Relaxed point defects in TiBe2O4 (R-3)

Each is one defect in a periodic cell, named by the atoms that it adds and removes. Nearby atoms may have rearranged, and its site needn't be the most stable one. Unless it was free, the lattice is the bulk crystal's, which may come from another functional.

One O vacancy (Be24O47Ti12, charge +2), loosely relaxed in r2SCAN:
83
Lattice="0 -7.4146 -5.7595 6.4212 -3.7073 5.7595 -6.4212 -3.7073 5.7595" pbc="T T T"
O -1.81 -8.765 -3.628
O -0.222 -5.34 -3.628
Be -1.441 -9.547 -2.183
Be -1.109 -5.16 -2.21
Be 2.538 -7.582 -2.105
O -2.154 -6.409 -2.055
O 0.169 -9.734 -2.046
O 1.925 -6.111 -2.002
O -1.949 -8.751 -0.866
O 1.983 -8.413 -0.762
O -0.191 -5.135 -0.847
Be 1.041 -9.768 -0.683
Be -2.576 -7.268 -0.725
Be 1.44 -5.3 -0.705
O -4.269 -9.857 0.561
O 4.176 -9.762 0.582
O -2.238 -3.633 0.639
O 0.083 -2.392 0.582
Be -3.733 -11.434 0.745
O 0.215 -9.716 0.738
Ti -1.605 -9.522 0.744
Be 5.643 -9.212 0.711
Ti 2.673 -7.756 0.711
O -2.11 -6.608 0.715
O 1.974 -6.078 0.721
Ti -1.104 -5.067 0.722
Be -1.554 -2.138 0.713
O -2.12 -11.259 0.781
Ti 3.777 -10.86 2.143
Be 1.004 -9.886 2.13
O -4.315 -7.284 2.146
Be -2.676 -7.141 2.146
Be 1.596 -5.267 2.135
Ti 1.073 -2.36 2.148
O -4.278 -11.974 2.206
O 2.01 -11.182 2.173
Ti -4.763 -9.027 2.151
O 2.083 -8.542 2.225
O 2.238 -3.762 2.152
O -0.056 -5.026 2.251
O -2.197 -8.758 2.36
O 4.3 -7.559 3.35
O -2.206 -6.214 3.412
O 0.04 -9.901 3.477
O 2.143 -6.1 3.45
O -2.018 -3.648 3.546
Ti -1.086 -12.416 3.646
Be 2.65 -7.661 3.567
Ti 4.899 -5.827 3.623
Be -1.073 -4.989 3.569
Ti -3.79 -4.021 3.587
O 4.261 -2.767 3.613
Be -1.6 -9.533 3.7
O -2.281 -11.042 3.959
Be 1.631 -12.723 5
O 2.222 -11.199 5.029
Ti 1.089 -9.804 5
O 2.108 -8.28 4.976
O -4.426 -7.493 5.043
Ti -2.688 -7.01 5.011
Be -5.348 -6.133 5.041
Ti 1.509 -5.296 5.01
O -0.319 -5.19 5.017
Be 3.713 -3.391 5.002
O -1.757 -8.646 5.069
O 2.112 -3.572 5.068
O -0.034 -12.543 5.181
O -4.168 -4.939 5.187
O 4.355 -4.936 5.168
Be 2.574 -7.576 6.438
Be -1.172 -8.929 6.478
Be -1.115 -5.106 6.485
O 0.138 -9.729 6.585
O -2.097 -6.396 6.62
O 1.903 -6.099 6.585
O 2.098 -8.424 7.749
O -1.871 -8.648 7.82
O -0.189 -5.101 7.832
Be 1.126 -9.716 7.917
Be -2.603 -7.18 7.947
Be 1.428 -5.312 7.933
O 1.842 -6.071 9.344
O 0.295 -9.637 9.365

One O vacancy (Be24O47Ti12, charge +1, atomic moments summing to 0.7 μB), loosely relaxed in r2SCAN:
83
Lattice="0 -7.4146 -5.7595 6.4212 -3.7073 5.7595 -6.4212 -3.7073 5.7595" pbc="T T T"
O -1.81 -8.775 -3.612
O -0.261 -5.288 -3.623
Be -1.438 -9.545 -2.173
Be -1.122 -5.144 -2.187
Be 2.567 -7.588 -2.135
O 0.169 -9.733 -2.043
O -2.123 -6.419 -2.035
O 1.942 -6.097 -2.01
O 2.095 -8.447 -0.859
O -0.189 -5.107 -0.854
O -1.931 -8.744 -0.847
Be 1.117 -9.722 -0.714
Be -2.565 -7.261 -0.714
Be 1.432 -5.282 -0.702
O 4.223 -9.906 0.568
O -4.308 -9.839 0.567
O 0.08 -2.406 0.58
Be -3.74 -11.402 0.731
O -2.117 -11.238 0.745
O 0.291 -9.665 0.735
Ti -1.529 -9.525 0.745
Be 5.581 -9.148 0.71
Ti 2.571 -7.705 0.745
O -2.103 -6.582 0.718
O 1.845 -6 0.723
Ti -1.077 -5.054 0.73
O -2.235 -3.646 0.691
Be -1.56 -2.148 0.729
O -4.307 -7.292 2.144
Be -2.668 -7.14 2.139
Be 1.566 -5.252 2.142
Ti 1.072 -2.345 2.148
O -4.294 -11.96 2.166
O 2.005 -11.208 2.17
Ti 3.766 -10.86 2.157
Be 1.075 -9.848 2.153
Ti -4.81 -9.028 2.161
O 2.226 -3.748 2.163
O -2.137 -8.725 2.327
O 2.178 -8.62 2.334
O -0.082 -4.987 2.289
O -2.211 -6.217 3.42
O 0.07 -9.872 3.474
O 4.311 -7.543 3.48
O 2.112 -6.114 3.452
Ti -1.086 -12.447 3.62
Be -1.569 -9.542 3.645
Be 2.658 -7.688 3.591
Ti 4.893 -5.825 3.62
Be -1.092 -4.979 3.589
Ti -3.81 -4 3.599
O -2.037 -3.639 3.576
O 4.29 -2.824 3.605
O -2.235 -11.043 3.746
Be 1.601 -12.702 5.01
O 2.234 -11.195 5.028
Ti 1.097 -9.794 5
O -1.771 -8.694 5.044
O 2.111 -8.273 5.023
O -4.415 -7.468 5.027
Ti -2.667 -7.044 5.008
Be -5.348 -6.12 5.036
Ti 1.505 -5.31 5.012
O -0.329 -5.197 5.022
Be 3.726 -3.432 5.009
O 2.115 -3.599 5.05
O -0.061 -12.482 5.186
O 4.345 -4.982 5.175
O -4.201 -4.902 5.185
Be -1.247 -9.083 6.462
Be 2.576 -7.58 6.463
Be -1.133 -5.107 6.476
O 0.135 -9.76 6.586
O -2.122 -6.393 6.612
O 1.906 -6.107 6.592
O -1.904 -8.683 7.795
O 2.087 -8.428 7.765
O -0.196 -5.111 7.81
Be 1.124 -9.724 7.918
Be -2.608 -7.206 7.934
Be 1.417 -5.311 7.924
O 0.3 -9.63 9.361
O 1.803 -6.061 9.354

One Be vacancy (Be23O48Ti12, charge -2), loosely relaxed in r2SCAN:
83
Lattice="0 -7.4146 -5.7595 6.4212 -3.7073 5.7595 -6.4212 -3.7073 5.7595" pbc="T T T"
O -0.288 -5.164 -3.62
O 2.063 -8.344 -3.462
Be -1.409 -9.583 -2.162
Be 2.557 -7.603 -2.157
Be -1.119 -5.122 -2.198
O -2.095 -6.42 -2.072
O 0.181 -9.754 -2.006
O 1.899 -6.154 -2.028
O -1.964 -8.74 -0.91
O 2.136 -8.438 -0.797
Be -2.57 -7.264 -0.751
O -0.21 -5.154 -0.846
Be 1.101 -9.695 -0.684
Be 1.411 -5.361 -0.733
O 0.078 -2.433 0.524
O 4.253 -9.961 0.581
O -4.314 -9.623 0.562
O -1.907 -11.216 0.67
Ti -1.598 -9.534 0.722
O 0.298 -9.54 0.747
Be 5.342 -8.669 0.741
O 4.385 -7.328 0.738
O -2.095 -6.599 0.707
O 1.77 -6.062 0.734
Ti -1.075 -5.072 0.74
O -2.233 -3.671 0.722
Be -1.525 -2.177 0.714
Ti 2.601 -7.688 0.769
Ti 3.816 -10.888 2.127
Be 1.057 -9.801 2.145
Ti -4.844 -8.997 2.128
Be 1.575 -5.235 2.135
O 2.245 -3.766 2.139
Ti 1.075 -2.337 2.137
O -1.771 -1.403 2.136
O 2.019 -11.163 2.163
O -4.286 -7.24 2.17
Be -2.659 -7.17 2.153
O -2.179 -8.737 2.333
O -0.062 -4.999 2.286
O 2.172 -8.565 2.351
O -2.08 -6.316 3.423
O 2.149 -6.092 3.441
O 0.05 -9.799 3.46
O 1.776 -13.418 3.648
Ti -1.092 -12.454 3.613
O -2.24 -11.061 3.63
Be -1.62 -9.532 3.631
Be 2.665 -7.669 3.625
O 4.289 -7.554 3.609
Ti 4.849 -5.823 3.607
Be -1.055 -5.029 3.599
O -1.99 -3.69 3.579
O 4.315 -2.868 3.617
Ti -3.787 -3.955 3.708
Be 1.549 -12.602 5.034
O 2.227 -11.088 4.979
Ti 1.053 -9.718 5.009
O -1.854 -8.734 5.043
O -4.451 -7.585 5.025
Ti -2.712 -7.044 5.012
Be -5.354 -6.222 4.98
O -0.243 -5.251 5.015
Ti 1.577 -5.312 5.036
O -4.129 -5.174 4.957
Be 3.751 -3.432 5.034
O 2.08 -8.19 5.06
O 2.119 -3.583 5.067
O -0.111 -12.338 5.173
O 4.297 -5.011 5.191
Be -1.454 -9.501 6.446
Be 2.572 -7.559 6.534
Be -1.097 -5.131 6.468
O 0.173 -9.68 6.591
O -2.091 -6.411 6.604
O 1.962 -6.066 6.648
O -1.931 -8.72 7.787
O 2.091 -8.368 7.846
O -0.164 -5.139 7.817
Be 1.141 -9.685 7.933
Be -2.59 -7.23 7.911
Be 1.436 -5.279 7.973
O 0.234 -9.696 9.331

One Ti vacancy (Be24O48Ti11, charge -4), loosely relaxed in r2SCAN:
83
Lattice="0 -7.4146 -5.7595 6.4212 -3.7073 5.7595 -6.4212 -3.7073 5.7595" pbc="T T T"
O -0.245 -5.259 -3.652
O -1.945 -8.728 -3.558
Be -1.541 -9.535 -2.209
Be -1.114 -5.074 -2.213
Be 2.571 -7.51 -2.143
O -1.952 -6.42 -1.998
O 1.949 -6.034 -1.914
O 2.051 -8.809 -1.537
O -0.207 -4.835 -0.981
Be 1.146 -9.786 -0.759
O -1.907 -8.708 -0.838
Be -2.486 -7.203 -0.72
Be 1.33 -5.181 -0.69
O -4.188 -9.675 0.448
O 4.276 -10.076 0.569
O 4.517 -7.396 0.634
Be -3.741 -11.228 0.658
O -2.084 -11.209 0.728
O 0.357 -9.594 0.699
Ti -1.47 -9.493 0.722
Be 5.263 -8.671 0.709
O -2.007 -6.573 0.743
O 1.15 -5.746 0.748
Ti -0.797 -5.129 0.771
O -2.059 -3.685 0.798
O 0.199 -2.261 0.788
Be -1.474 -2.14 0.853
O -4.436 -11.513 2.037
O -4.213 -4.79 1.972
O 1.903 -11.299 2.07
Be 1.128 -9.867 2.141
Ti -4.872 -9.162 2.139
O -4.301 -7.389 2.125
Be -2.666 -7.157 2.142
Ti 3.62 -10.66 2.189
Be 1.406 -5.207 2.178
O -2.06 -8.704 2.3
O 2.201 -3.688 2.254
O -0.173 -4.948 2.539
Ti 1.237 -2.125 2.46
O 2.353 -8.998 2.584
O 0.053 -9.825 3.441
Be 2.726 -7.74 3.445
O 2.024 -6.188 3.383
O -2.238 -11.052 3.545
O 4.326 -7.493 3.478
O -2.262 -6.266 3.484
Be -1.558 -9.582 3.613
O -6.03 -5.845 3.61
Ti 4.957 -5.815 3.588
Ti -3.905 -4.027 3.589
Ti -1.139 -12.493 3.692
Be -1.195 -4.971 3.691
O -2.166 -3.646 3.688
O 4.349 -2.969 3.65
O 0.006 -2.481 3.743
O 2.296 -11.111 4.928
Ti 1.186 -9.665 4.906
Be 1.602 -12.611 4.958
O -1.795 -8.774 5.013
O 2.231 -8.169 5.033
Ti 1.461 -5.459 4.994
O -0.029 -12.486 5.13
O -4.38 -7.394 5.094
Ti -2.608 -7.156 5.069
O -0.393 -5.304 5.115
O 2.092 -3.767 5.072
Be 3.757 -3.553 5.076
Be -5.317 -6.046 5.192
O 4.39 -5.093 5.19
O -4.24 -4.798 5.231
Be -1.448 -9.699 6.424
O 0.287 -9.649 6.493
Be 2.76 -7.598 6.472
Be -1.187 -5.139 6.547
O 1.918 -6.187 6.604
O -2.2 -6.386 6.682
Be 1.197 -9.759 7.847
O -1.914 -8.746 7.767
Be 1.388 -5.351 7.894
O -0.246 -5.199 7.859
Be -2.608 -7.296 7.968
O 1.782 -6.066 9.321

One Ti vacancy (Be24O48Ti11, charge -3, atomic moments summing to 0.8 μB), loosely relaxed in r2SCAN:
83
Lattice="0 -7.4146 -5.7595 6.4212 -3.7073 5.7595 -6.4212 -3.7073 5.7595" pbc="T T T"
O -0.241 -5.264 -3.663
O -1.952 -8.726 -3.561
Be -1.547 -9.542 -2.208
Be -1.109 -5.084 -2.225
Be 2.554 -7.524 -2.121
O -1.962 -6.417 -1.997
O 1.946 -6.035 -1.909
O 2.031 -8.81 -1.513
O -0.224 -4.809 -0.993
Be 1.128 -9.79 -0.754
O -1.924 -8.72 -0.838
Be -2.479 -7.212 -0.714
Be 1.314 -5.172 -0.696
O -4.224 -9.683 0.446
O 4.27 -10.054 0.569
Be -3.744 -11.233 0.66
O -2.089 -11.2 0.74
O 0.349 -9.607 0.706
Ti -1.475 -9.488 0.733
Be 5.334 -8.787 0.718
O 4.511 -7.375 0.735
O -1.998 -6.597 0.75
O 1.141 -5.743 0.736
Ti -0.807 -5.14 0.764
O -2.049 -3.684 0.787
O 0.202 -2.251 0.8
Be -1.464 -2.145 0.858
O -4.211 -4.785 1.97
O -4.403 -11.524 2.052
O 1.911 -11.299 2.075
Be 1.124 -9.871 2.134
Ti -4.844 -9.154 2.146
O -4.301 -7.385 2.121
Be -2.662 -7.172 2.147
Ti 3.629 -10.679 2.198
Be 1.401 -5.206 2.169
O -2.101 -8.745 2.326
O 2.205 -3.689 2.251
O -0.181 -4.945 2.524
Ti 1.242 -2.126 2.466
O 2.336 -9.001 2.597
O 4.337 -7.492 3.335
O 0.044 -9.844 3.438
Be 2.718 -7.73 3.427
O 2.031 -6.183 3.373
O -2.247 -6.287 3.482
Be -1.561 -9.597 3.631
O -6.025 -5.837 3.608
Ti 4.981 -5.812 3.594
Ti -3.934 -4.01 3.594
O 4.348 -2.968 3.64
Ti -1.119 -12.524 3.653
O -2.234 -11.085 3.691
Be -1.197 -4.97 3.681
O -2.186 -3.65 3.676
O -0.004 -2.493 3.739
O 2.291 -11.109 4.924
Ti 1.213 -9.648 4.864
Be 1.583 -12.599 4.967
O -1.796 -8.809 5.046
O 2.267 -8.161 5.025
Ti 1.459 -5.459 4.988
O -4.384 -7.39 5.089
Ti -2.614 -7.162 5.062
O -0.388 -5.287 5.1
O 2.093 -3.769 5.078
Be 3.743 -3.541 5.072
O -0.08 -12.438 5.162
Be -5.313 -6.04 5.209
O 4.393 -5.09 5.183
O -4.24 -4.799 5.23
Be -1.352 -9.554 6.447
O 0.295 -9.661 6.473
Be 2.774 -7.589 6.476
Be -1.188 -5.128 6.516
O 1.924 -6.184 6.598
O -2.197 -6.385 6.662
Be 1.212 -9.753 7.837
O -1.878 -8.731 7.762
O -0.247 -5.18 7.822
Be 1.386 -5.349 7.879
Be -2.614 -7.288 7.953
O 1.721 -6.054 9.33

One interstitial O atom (Be24O49Ti12, charge -2), loosely relaxed in r2SCAN:
85
Lattice="0 -7.4146 -5.7595 6.4212 -3.7073 5.7595 -6.4212 -3.7073 5.7595" pbc="T T T"
O -0.002 -7.418 -3.762
Be -1.464 -9.68 -2.152
Be 2.692 -7.552 -2.152
Be -1.231 -5.013 -2.152
O 0.156 -9.737 -2.034
O -2.089 -6.388 -2.033
O 1.932 -6.12 -2.03
O -1.913 -8.765 -0.872
O 2.126 -8.398 -0.871
O -0.213 -5.081 -0.872
Be 1.173 -9.711 -0.771
Be -2.575 -7.283 -0.771
Be 1.4 -5.25 -0.769
O -4.302 -9.866 0.522
O 4.274 -9.916 0.523
O 0.028 -2.464 0.524
Be -3.643 -11.367 0.701
O -2.021 -11.206 0.674
O 0.409 -9.647 0.71
Ti -1.42 -9.501 0.726
Be 5.242 -8.593 0.702
Ti 2.517 -7.603 0.73
O 4.295 -7.267 0.676
O -2.137 -6.654 0.709
O 1.725 -5.947 0.711
Ti -1.096 -5.145 0.724
O -2.277 -3.767 0.676
Be -1.6 -2.285 0.699
O 2.315 -11.16 2.115
Ti 4.349 -10.93 2.093
Be 1.307 -9.898 2.126
Ti -5.225 -9.424 2.093
O -4.398 -7.549 2.116
Be -2.802 -7.306 2.124
Be 1.495 -5.041 2.125
O 2.081 -3.538 2.116
Ti 0.876 -1.88 2.094
O -4.034 -11.937 2.16
O 5.933 -8.647 2.161
O -1.897 -1.662 2.159
O -1.965 -8.735 2.3
O 2.125 -8.458 2.301
O -0.162 -5.049 2.301
O 0.183 -9.902 3.433
O -2.245 -6.33 3.432
O 2.061 -6.012 3.434
Ti -0.994 -12.467 3.589
O -2.13 -11.053 3.65
Be -1.46 -9.566 3.594
Be 2.591 -7.603 3.595
Ti 4.873 -5.748 3.587
Be -1.133 -5.075 3.595
Ti -3.885 -4.03 3.588
O -2.089 -3.752 3.647
O 4.214 -7.436 3.65
Be 1.594 -12.683 5.038
O 2.251 -11.19 5.003
Ti 1.08 -9.817 5.023
O -1.729 -8.765 5.006
O 2.032 -8.237 5.006
O -4.394 -7.477 5.004
Ti -2.618 -7.148 5.03
Be -5.361 -6.163 5.038
Ti 1.536 -5.284 5.028
O -0.305 -5.242 5.006
O 2.144 -3.578 5.003
Be 3.765 -3.398 5.038
O -0.068 -12.36 5.196
O 4.314 -5 5.195
O -4.251 -4.884 5.196
Be -1.452 -9.501 6.465
Be 2.531 -7.629 6.464
Be -1.083 -5.113 6.463
O 0.146 -9.756 6.597
O -2.101 -6.371 6.598
O 1.952 -6.118 6.599
O -2.016 -8.675 7.771
O 2.101 -8.533 7.77
O -0.086 -5.036 7.77
Be 1.135 -9.924 7.911
Be -2.743 -7.143 7.91
Be 1.602 -5.179 7.911
O 0.282 -9.646 9.351
O -2.075 -6.544 9.351
O 1.789 -6.055 9.352

One interstitial O atom (Be24O49Ti12, charge -1, atomic moments summing to 0.8 μB), loosely relaxed in r2SCAN:
85
Lattice="0 -7.4146 -5.7595 6.4212 -3.7073 5.7595 -6.4212 -3.7073 5.7595" pbc="T T T"
O 0.025 -7.41 -3.789
Be 2.682 -7.553 -2.161
Be -1.224 -5.009 -2.151
Be -1.473 -9.692 -2.146
O -2.088 -6.398 -2.059
O 0.155 -9.743 -2.036
O 1.937 -6.099 -2.041
O -1.924 -8.77 -0.881
O 2.123 -8.393 -0.874
O -0.215 -5.083 -0.871
Be 1.163 -9.694 -0.77
Be -2.575 -7.288 -0.785
Be 1.398 -5.255 -0.752
O 4.286 -9.918 0.522
O -4.303 -9.842 0.535
O 0.037 -2.475 0.533
Be -3.653 -11.366 0.706
O -2.037 -11.21 0.68
O 0.388 -9.639 0.702
Ti -1.444 -9.502 0.719
Be 5.254 -8.576 0.691
Ti 2.522 -7.613 0.724
O 4.301 -7.271 0.68
O -2.14 -6.653 0.698
O 1.729 -5.957 0.719
Ti -1.093 -5.144 0.727
O -2.278 -3.771 0.678
Be -1.609 -2.305 0.695
O 2.249 -11.16 2.067
Ti 4.542 -10.92 2.078
Be 1.249 -9.856 2.118
Ti -5.145 -9.258 2.105
O -4.378 -7.506 2.115
Be -2.765 -7.277 2.127
Be 1.478 -5.116 2.146
Ti 0.802 -1.783 2.099
O -4.044 -11.965 2.158
O 5.949 -8.653 2.155
O 2.101 -3.603 2.169
O -1.874 -1.653 2.155
O -1.989 -8.73 2.297
O 2.127 -8.47 2.298
O -0.164 -5.068 2.305
O 0.165 -9.896 3.419
O -2.249 -6.325 3.435
O 2.046 -6.043 3.449
Ti -1.012 -12.465 3.594
O -2.145 -11.053 3.64
Be -1.475 -9.566 3.588
Be 2.596 -7.624 3.598
O 4.218 -7.446 3.645
Ti 4.889 -5.762 3.601
Be -1.14 -5.077 3.594
Ti -3.88 -4.022 3.596
O -2.089 -3.752 3.643
Be 1.589 -12.679 5.022
O 2.25 -11.188 4.957
Ti 1.067 -9.813 5.01
O -1.724 -8.771 5.01
O 2.037 -8.253 5.009
O -4.389 -7.481 5.045
Ti -2.606 -7.162 5.03
Be -5.349 -6.16 5.047
Ti 1.516 -5.296 5.025
O -0.318 -5.25 5.013
O 2.143 -3.574 5.016
Be 3.777 -3.413 5.042
O -0.064 -12.342 5.19
O 4.321 -5.006 5.206
O -4.262 -4.873 5.201
Be -1.445 -9.506 6.468
Be 2.533 -7.64 6.462
Be -1.103 -5.118 6.47
O 0.155 -9.764 6.597
O -2.121 -6.381 6.608
O 1.941 -6.127 6.592
O -1.991 -8.688 7.784
O 2.095 -8.518 7.773
O -0.109 -5.055 7.772
Be 1.133 -9.876 7.91
Be -2.696 -7.17 7.929
Be 1.552 -5.222 7.903
O 1.792 -6.044 9.344
O 0.3 -9.659 9.357
O -2.084 -6.553 9.362

One interstitial Be atom (Be25O48Ti12, charge +2), loosely relaxed in r2SCAN:
85
Lattice="0 -7.4146 -5.7595 6.4212 -3.7073 5.7595 -6.4212 -3.7073 5.7595" pbc="T T T"
O 1.992 -8.241 -3.63
O -0.29 -5.134 -3.59
Be 2.524 -7.528 -2.219
Be -1.125 -5.113 -2.162
Be -1.472 -9.583 -2.143
O 0.15 -9.745 -2.01
O -2.087 -6.418 -2.025
O 1.895 -6.095 -2.012
O 2.194 -8.596 -1.001
O -1.953 -8.743 -0.847
O -0.181 -5.085 -0.837
Be 1.002 -9.722 -0.654
Be -2.566 -7.239 -0.699
Be 1.425 -5.257 -0.705
O 0.034 -2.499 0.482
O 4.35 -10.019 0.638
O -4.318 -9.798 0.576
Be -3.802 -11.377 0.697
O -2.163 -11.247 0.734
O 0.28 -9.635 0.735
Ti -1.58 -9.524 0.741
Ti 2.563 -7.696 0.681
O 4.33 -7.374 0.715
O -2.073 -6.58 0.729
O 1.805 -6.02 0.749
Ti -1.074 -5.046 0.735
O -2.273 -3.683 0.701
Be -1.592 -2.222 0.698
Be 5.347 -8.689 0.763
O 2.064 -11.184 2.122
Be 1.09 -9.864 2.139
Ti -4.892 -8.977 2.145
Be -2.641 -7.138 2.148
Ti 0.861 -2.272 2.07
O -1.711 -1.433 2.141
Ti 3.859 -10.911 2.185
O -4.271 -7.284 2.164
Be 1.539 -5.231 2.179
O -2.097 -8.708 2.316
O 2.14 -8.54 2.256
O -0.052 -4.868 2.299
O 2.254 -3.513 2.381
O 0.057 -9.985 3.441
O -2.126 -6.259 3.444
O 2.075 -6.083 3.457
O 1.778 -13.418 3.6
Ti -1 -12.301 3.619
O -2.29 -11.045 3.572
Be -1.569 -9.562 3.598
Be 2.631 -7.677 3.586
O 4.263 -7.555 3.588
Ti 4.914 -5.876 3.58
Be -1.097 -4.958 3.599
Ti -3.865 -3.954 3.598
O -2.071 -3.654 3.601
O 4.269 -2.769 3.663
Be 2.692 -2.675 3.806
Be 1.579 -12.651 5.033
O 2.245 -11.152 5.038
Ti 1.054 -9.794 5.025
O -1.763 -8.807 5.021
O 2.048 -8.252 5.003
Ti -2.577 -7.163 4.996
Be -5.315 -6.145 4.985
Ti 1.515 -5.321 5.026
O -0.297 -5.129 5.031
O 2.199 -3.564 5.015
O -4.363 -7.474 5.074
O -0.076 -12.351 5.202
O 4.374 -5.043 5.167
O -4.29 -4.849 5.166
Be 4.013 -3.526 5.177
Be -1.442 -9.556 6.458
Be 2.545 -7.604 6.457
Be -1.145 -5.091 6.464
O 0.158 -9.762 6.603
O -2.079 -6.411 6.584
O 1.924 -6.091 6.591
O -1.958 -8.726 7.784
O 2.075 -8.411 7.779
O -0.181 -5.092 7.784
Be 1.136 -9.725 7.904
Be -2.489 -7.24 7.857
Be 1.434 -5.275 7.921
O 0.311 -9.676 9.334

One interstitial Be atom (Be25O48Ti12, charge +1, atomic moments summing to 0.9 μB), loosely relaxed in r2SCAN:
85
Lattice="0 -7.4146 -5.7595 6.4212 -3.7073 5.7595 -6.4212 -3.7073 5.7595" pbc="T T T"
O 2.009 -8.198 -3.623
O -0.291 -5.146 -3.58
Be 2.545 -7.534 -2.235
Be -1.126 -5.115 -2.159
Be -1.455 -9.591 -2.125
O 0.136 -9.76 -1.953
O -2.083 -6.424 -2.026
O 1.909 -6.088 -1.997
O 2.207 -8.596 -1.003
O -1.958 -8.741 -0.837
O -0.184 -5.095 -0.84
Be -2.561 -7.237 -0.697
Be 1.425 -5.258 -0.695
Be 1.01 -9.706 -0.645
O 0.006 -2.529 0.419
O 4.359 -10.028 0.635
O -4.301 -9.788 0.567
Be -3.803 -11.382 0.722
O -2.154 -11.249 0.717
Ti -1.572 -9.536 0.748
Ti 2.562 -7.689 0.668
O 4.343 -7.376 0.725
O -2.072 -6.566 0.73
Ti -1.068 -5.031 0.738
O -2.286 -3.686 0.706
Be -1.584 -2.231 0.68
O 0.292 -9.619 0.75
Be 5.353 -8.681 0.763
O 1.79 -6.004 0.755
O 2.079 -11.182 2.124
Be 1.109 -9.847 2.147
Be -2.642 -7.142 2.145
Ti 0.798 -2.264 2.072
O -1.689 -1.442 2.139
Ti 3.876 -10.922 2.18
Ti -4.887 -9.012 2.151
O -4.274 -7.302 2.154
Be 1.543 -5.199 2.177
O -2.082 -8.705 2.314
O 2.149 -8.539 2.268
O -0.069 -4.875 2.303
O 2.254 -3.541 2.389
O 0.069 -9.977 3.442
O -2.139 -6.261 3.444
O 2.069 -6.087 3.456
O 1.756 -13.409 3.599
Ti -0.974 -12.305 3.617
O -2.277 -11.036 3.574
Be -1.573 -9.577 3.601
Be 2.631 -7.682 3.583
O 4.268 -7.549 3.593
Ti 4.916 -5.866 3.585
Be -1.106 -4.959 3.6
Ti -3.878 -3.948 3.607
O -2.087 -3.655 3.604
O 4.262 -2.78 3.662
Be 2.681 -2.675 3.775
Be 1.569 -12.639 5.042
O 2.252 -11.145 5.034
Ti 1.05 -9.796 5.02
O -1.768 -8.809 5.026
O 2.046 -8.254 5.004
Ti -2.577 -7.162 4.995
Be -5.328 -6.148 4.981
Ti 1.511 -5.306 5.018
O -0.301 -5.147 5.023
O 2.197 -3.558 5.017
O -4.364 -7.472 5.06
O -0.06 -12.338 5.237
O 4.355 -5.041 5.162
O -4.302 -4.841 5.167
Be 4.004 -3.52 5.161
Be -1.444 -9.566 6.463
Be 2.538 -7.603 6.455
Be -1.143 -5.101 6.464
O 0.162 -9.755 6.603
O -2.086 -6.419 6.583
O 1.929 -6.088 6.582
O -1.958 -8.73 7.789
O 2.075 -8.412 7.78
O -0.17 -5.091 7.751
Be 1.143 -9.733 7.898
Be -2.517 -7.241 7.865
Be 1.425 -5.266 7.907
O 0.313 -9.677 9.315

One interstitial Ti atom (Be24O48Ti13, charge +4), loosely relaxed in r2SCAN:
85
Lattice="0 -7.4146 -5.7595 6.4212 -3.7073 5.7595 -6.4212 -3.7073 5.7595" pbc="T T T"
O 1.965 -8.41 -3.51
Ti 2.872 -9.526 -2.186
Be 2.312 -7.332 -2.151
Be -1.146 -5.12 -2.168
Be -1.528 -9.581 -2.146
O 0.128 -9.724 -2.04
O -2.072 -6.445 -2.026
O 1.894 -5.915 -2.037
O 1.929 -8.33 -0.867
O -1.983 -8.779 -0.843
O -0.207 -5.038 -0.833
Be -2.539 -7.261 -0.7
Be 1.4 -5.155 -0.691
Be 0.889 -9.65 -0.634
O -0.063 -2.411 0.437
O 4.401 -10.064 0.614
O -4.254 -9.824 0.632
Be -3.815 -11.442 0.736
O 0.181 -9.705 0.746
Ti -1.686 -9.599 0.744
O 4.305 -7.435 0.697
O -2.016 -6.625 0.735
Ti -1.084 -5.063 0.733
O -2.294 -3.732 0.69
Be -1.711 -2.225 0.694
O -2.178 -11.347 0.788
Be 5.346 -8.725 0.76
Ti 2.519 -7.611 0.804
O 1.783 -5.943 0.765
Ti 0.713 -2.634 2.03
O 2.055 -11.171 2.075
Be 1.037 -9.91 2.098
Ti -4.907 -8.867 2.097
O -1.826 -1.479 2.142
Ti 3.86 -10.918 2.179
O 6.117 -8.809 2.173
O -4.222 -7.207 2.187
Be -2.587 -7.144 2.156
Be 1.598 -5.224 2.183
O -2.137 -8.77 2.345
O 2.02 -8.548 2.306
O 0.036 -4.625 2.256
O 2.386 -3.542 2.289
O -0.066 -10.189 3.449
O -1.997 -6.282 3.444
O 2.053 -6.075 3.461
O 1.811 -13.376 3.601
Ti -0.778 -12.155 3.595
O -2.462 -11.385 3.61
Be -1.619 -9.57 3.602
Be 2.574 -7.705 3.627
O 4.211 -7.583 3.576
Ti 4.892 -5.924 3.604
Ti -3.874 -3.934 3.614
O -2.071 -3.674 3.623
Be -1.055 -4.914 3.653
Ti -2.555 -7.209 4.949
O 2.262 -3.348 4.924
Ti 1.039 -9.837 5.027
O -1.82 -8.907 5.013
O 2.004 -8.289 5.02
Be -5.331 -6.089 4.976
Ti 1.639 -5.2 5.023
O -0.178 -5.024 5.02
Be 1.642 -12.679 5.059
O 2.262 -11.158 5.073
O -4.367 -7.399 5.132
O -0.011 -12.38 5.238
O 4.199 -5.087 5.151
O -4.329 -4.813 5.18
Be 4.086 -3.551 5.16
Be -1.444 -9.644 6.446
Be -1.066 -5.117 6.426
Be 2.508 -7.62 6.451
O -1.939 -6.499 6.503
O 1.967 -6.078 6.548
O 0.164 -9.813 6.6
O -0.112 -5.142 7.744
O -1.944 -8.84 7.765
O 2.029 -8.367 7.793
Be -2.305 -7.356 7.751
Be 1.128 -9.687 7.918
Be 1.497 -5.291 7.885
O 0.287 -9.683 9.335
O -1.873 -6.57 9.365
